Relaxed surfaces of SrInReO6 (P-31c)

Miller indices refer to the conventional cell with roughly a = 5.4 Å, c = 10.4 Å. A slab's termination, or an adsorbate's site, needn't be the most stable one. Unless it was free, the lattice is the bulk crystal's, which may come from another functional.

A (0001) slab (4 In, 24 O, 4 Re and 4 Sr atoms), relaxed in r2SCAN:
36
Lattice="5.4264 0 0 0 9.3989 0 0 0 25.726" pbc="T T F"
Sr 0.114 9.218 8.327
O 1.19 6.863 8.932
O 4.874 4.823 9.093
O 4.218 7.472 9.108
O 2.275 0.161 9.193
O 1.892 2.658 9.212
O 4.424 1.638 9.337
Re 5.334 6.247 10.06
In 0.097 3.157 10.312
Re 2.784 1.591 10.366
In 2.614 7.809 10.425
O 0.814 4.965 11.159
O 3.863 6.298 11.248
O 0.734 7.565 11.291
O 1.245 1.684 11.436
O 3.659 2.883 11.367
O 3.345 0.161 11.46
Sr 2.686 4.752 12.829
Sr 0.027 9.346 12.897
O 1.468 3.016 14.29
O 4.795 4.538 14.266
O 4.481 1.816 14.359
O 1.979 6.533 14.435
O 4.277 7.8 14.478
O 1.899 9.133 14.567
In 0.1 6.289 15.301
In 2.616 1.543 15.414
Re 5.356 3.108 15.36
Re 2.806 7.851 15.666
O 3.716 3.061 16.389
O 0.822 2.041 16.514
O 0.438 4.539 16.533
O 3.921 6.626 16.618
O 3.265 9.275 16.633
O 1.523 7.236 16.794
Sr 2.599 4.88 17.399

A (0001) slab (2 In, 12 O, 2 Re and 2 Sr atoms), relaxed in r2SCAN with the first 6 atoms held:
18
Lattice="5.4264 0 0 -2.7132 4.6994 0 0 0 24.225" pbc="T T F"
Sr 0 0 11.362
O 2.059 0.175 12.863
O 4.246 1.696 12.863
O 1.835 2.829 12.863
Re 2.713 1.566 13.944
In 0 3.133 13.944
O -0.903 1.856 8.067
O 1.558 2.99 8.067
O -0.655 4.553 8.067
Re 0 3.133 8.899
In 2.713 1.566 9.232
O 0.903 1.945 10.246
O -1.48 2.945 10.246
O 0.577 4.509 10.246
O 3.124 0.121 15.182
O 1.256 1.934 15.182
O 3.76 2.644 15.182
Sr 0 0 15.635

A (10-12) slab (6 In, 36 O, 6 Re and 6 Sr atoms), relaxed in r2SCAN:
54
Lattice="5.4264 0 0 0 13.963 0 0 0 24.7722" pbc="T T F"
O 2.9 6.254 7.552
O 4.044 3.874 7.668
O 0.661 13.431 7.816
O 1.708 10.159 8.007
O 1.82 3.113 8.371
In 0.007 11.696 8.356
Re 2.728 4.802 8.466
O 4.359 9.929 8.635
Sr 2.482 0.533 8.79
O 0.988 5.362 8.989
Sr 0.197 7.829 9.026
O 3.389 12.164 9.113
In 5.419 3.518 9.3
Re 2.69 10.502 9.466
O 4.59 1.709 9.932
O 2.308 8.624 9.885
O 3.545 4.957 10.027
O 1.192 11.286 10.218
O 1.381 0.645 11.083
O 3.48 10.399 11.213
O 0.536 3.258 11.379
O 4.763 7.469 11.392
Re 5.267 1.525 11.712
O 4.394 13.849 11.845
In 2.879 8.495 11.903
O 1.701 6.71 12.257
Sr 2.713 4.473 12.386
Sr 0 11.455 12.386
O 3.726 2.236 12.515
In 2.547 0.451 12.87
O 1.033 9.06 12.928
Re 0.159 7.421 13.06
O 0.663 1.477 13.38
O 4.89 5.689 13.393
O 1.947 12.51 13.559
O 4.046 8.301 13.689
O 4.235 11.624 14.554
O 1.882 3.989 14.745
O 0.836 7.237 14.84
O 3.118 0.322 14.887
Re 2.737 12.408 15.307
In 0.008 5.429 15.472
Sr 5.23 1.117 15.746
O 2.038 10.745 15.659
O 4.438 3.584 15.783
Sr 2.944 8.413 15.982
O 1.067 12.98 16.138
Re 2.698 4.144 16.306
O 3.606 5.833 16.401
In 5.419 11.213 16.416
O 3.719 12.75 16.766
O 4.766 9.478 16.956
O 1.382 5.073 17.104
O 2.527 2.692 17.22

A (11-24) slab (12 In, 72 O, 12 Re and 12 Sr atoms), relaxed in r2SCAN with the first 36 atoms held:
108
Lattice="9.3989 0 0 0 14.9804 0 0 0 25.4152" pbc="T T F"
O 9.224 1.405 11.44
O 0.175 8.895 11.44
O 6.57 1.567 11.595
O 2.829 9.058 11.595
O 6.395 6.076 11.741
O 3.003 13.566 11.741
In 1.566 0.186 11.772
Re 7.832 0.186 11.772
O 3.003 1.787 11.804
Sr 0 3.931 11.772
Re 1.566 7.676 11.772
In 7.832 7.676 11.772
O 6.395 9.277 11.804
Sr 0 11.421 11.772
O 2.829 6.295 11.95
O 6.57 13.785 11.95
O 0.175 6.458 12.105
O 9.224 13.948 12.105
O 4.525 3.37 13.311
O 4.874 10.861 13.311
O 1.871 3.533 13.465
O 7.528 11.023 13.465
O 7.703 0.552 13.612
Re 3.133 2.152 13.643
In 6.266 2.152 13.643
Sr 4.699 5.897 13.643
O 1.696 8.042 13.612
In 3.133 9.642 13.643
Re 6.266 9.642 13.643
Sr 4.699 13.387 13.643
O 7.703 3.752 13.674
O 1.696 11.242 13.674
O 1.871 0.771 13.82
O 7.528 8.261 13.82
O 4.525 0.933 13.975
O 4.874 8.423 13.975
O 0.11 4.82 7.445
O 9.289 12.31 7.445
O 2.97 3.012 7.539
O 6.429 10.502 7.539
O 2.348 5.564 7.927
O 7.051 13.054 7.927
Sr 8.772 0.142 7.981
O 6.943 1.9 7.963
In 7.861 3.641 7.972
O 6.593 5.411 8.039
Sr 0.627 7.632 7.981
O 2.456 9.391 7.963
In 1.538 11.132 7.972
O 2.806 12.901 8.039
O 0.46 2.494 8.143
O 8.938 9.984 8.143
Re 1.636 3.885 8.19
Re 7.763 11.375 8.19
Sr 5.105 2.006 9.619
O 5.015 7.026 9.551
Sr 4.294 9.497 9.619
O 4.384 14.516 9.551
O 7.704 7.092 9.7
O 1.695 14.582 9.7
Re 6.423 5.765 9.806
Re 2.976 13.255 9.806
In 3.322 5.8 9.924
In 6.077 13.291 9.924
O 1.81 4.007 9.957
O 4.942 4.513 10.038
O 1.809 7.309 9.951
O 7.589 11.497 9.957
O 4.457 12.003 10.038
O 7.589 14.799 9.951
O 7.583 4.309 10.072
O 1.816 11.799 10.072
O 6.516 5.519 15.344
O 2.883 13.01 15.344
O 9.157 5.315 15.378
O 0.242 12.806 15.378
O 2.89 2.52 15.464
In 1.377 4.028 15.492
O 2.89 5.821 15.458
O 6.509 10.01 15.464
In 8.022 11.518 15.492
O 6.509 13.311 15.458
Re 7.675 4.063 15.609
Re 1.724 11.553 15.609
O 6.394 2.736 15.715
O 3.005 10.227 15.715
Sr 0.405 0.332 15.797
Sr 8.994 7.822 15.797
O 9.083 2.803 15.864
O 0.316 10.293 15.864
Re 3.063 5.943 17.225
Re 6.336 13.433 17.225
O 4.239 7.335 17.273
O 5.16 14.825 17.273
Sr 4.073 2.196 17.434
O 7.505 4.418 17.376
In 6.237 6.187 17.443
Sr 5.326 9.686 17.434
O 1.894 11.908 17.376
In 3.161 13.677 17.443
O 2.244 0.438 17.453
O 2.352 4.264 17.488
O 7.155 7.928 17.453
O 7.047 11.754 17.488
O 1.73 6.817 17.876
O 7.669 14.307 17.876
O 4.59 5.008 17.97
O 4.809 12.498 17.97

A (2-1-12) slab (10 In, 60 O, 10 Re and 10 Sr atoms), relaxed in r2SCAN with the first 32 atoms held:
90
Lattice="9.3989 0 0 0 11.665 0 0 0 27.5675" pbc="T T F"
O 7.703 3.924 12.236
O 6.395 9.757 12.236
O 4.874 0.413 12.463
O 1.871 3.783 12.504
O 9.224 6.246 12.463
O 2.829 9.616 12.504
Sr 0 2.046 12.583
Sr 4.699 7.879 12.583
O 7.528 0.309 12.662
O 4.525 3.679 12.702
O 6.57 6.141 12.662
O 0.175 9.511 12.702
O 1.696 0.168 12.93
O 3.003 6.001 12.93
Re 3.133 4.331 13.784
In 6.266 4.331 13.784
Re 1.566 10.164 13.784
In 7.832 10.164 13.784
O 3.003 2.662 14.638
O 1.696 8.494 14.638
O 6.57 2.521 14.905
O 4.525 4.983 14.865
O 7.528 8.354 14.905
O 0.175 10.816 14.865
Sr 4.699 0.784 14.985
Sr 0 6.616 14.985
O 9.224 2.417 15.104
O 1.871 4.879 15.064
O 4.874 8.249 15.104
O 2.829 10.712 15.064
O 7.703 4.738 15.332
O 6.395 10.571 15.332
O 2.886 0.21 7.527
O 1.648 5.35 7.484
O 2.345 7.947 7.596
O 4.306 6.134 7.786
O 0.244 0.63 7.882
O 2.045 2.701 8.022
Re 2.613 6.399 8.379
Sr 3.689 9.726 8.481
Re 1.868 1.123 8.614
In 8.329 0.794 9.454
In 5.493 6.448 9.557
O 1.808 10.666 9.706
O 1.492 6.994 9.798
O 3.278 5.222 9.887
O 3.127 1.37 9.995
O 4.372 7.984 10.043
O 6.466 4.8 10.142
O 7.592 10.679 10.153
O 0.637 1.512 10.252
Sr 0.048 8.962 10.312
O 4.898 10.797 10.314
O 6.541 1.328 10.407
Sr 4.715 3.139 10.37
O 9.196 4.806 10.382
O 7.558 7.069 10.37
In 1.677 5.512 11.272
In 2.944 11.395 11.282
Re 7.91 5.562 11.362
Re 6.211 11.39 11.41
Re 7.91 3.101 16.205
Re 6.211 8.938 16.158
In 1.677 3.15 16.296
In 2.944 8.933 16.286
O 7.558 1.593 17.198
O 9.196 3.856 17.185
Sr 4.715 5.523 17.198
O 6.541 7.335 17.16
O 0.637 7.15 17.315
O 4.898 9.53 17.253
Sr 0.048 11.365 17.256
O 6.466 3.862 17.426
O 7.592 9.649 17.414
O 4.372 0.679 17.525
O 3.127 7.293 17.573
O 3.278 3.441 17.68
O 1.492 1.669 17.77
O 1.808 9.661 17.861
In 5.493 2.215 18.01
In 8.329 7.868 18.114
Re 1.868 7.539 18.953
Sr 3.689 10.602 19.086
Re 2.613 2.264 19.188
O 2.045 5.962 19.546
O 0.244 8.032 19.686
O 4.306 2.528 19.782
O 2.345 0.715 19.972
O 2.886 8.452 20.041
O 1.648 3.312 20.084
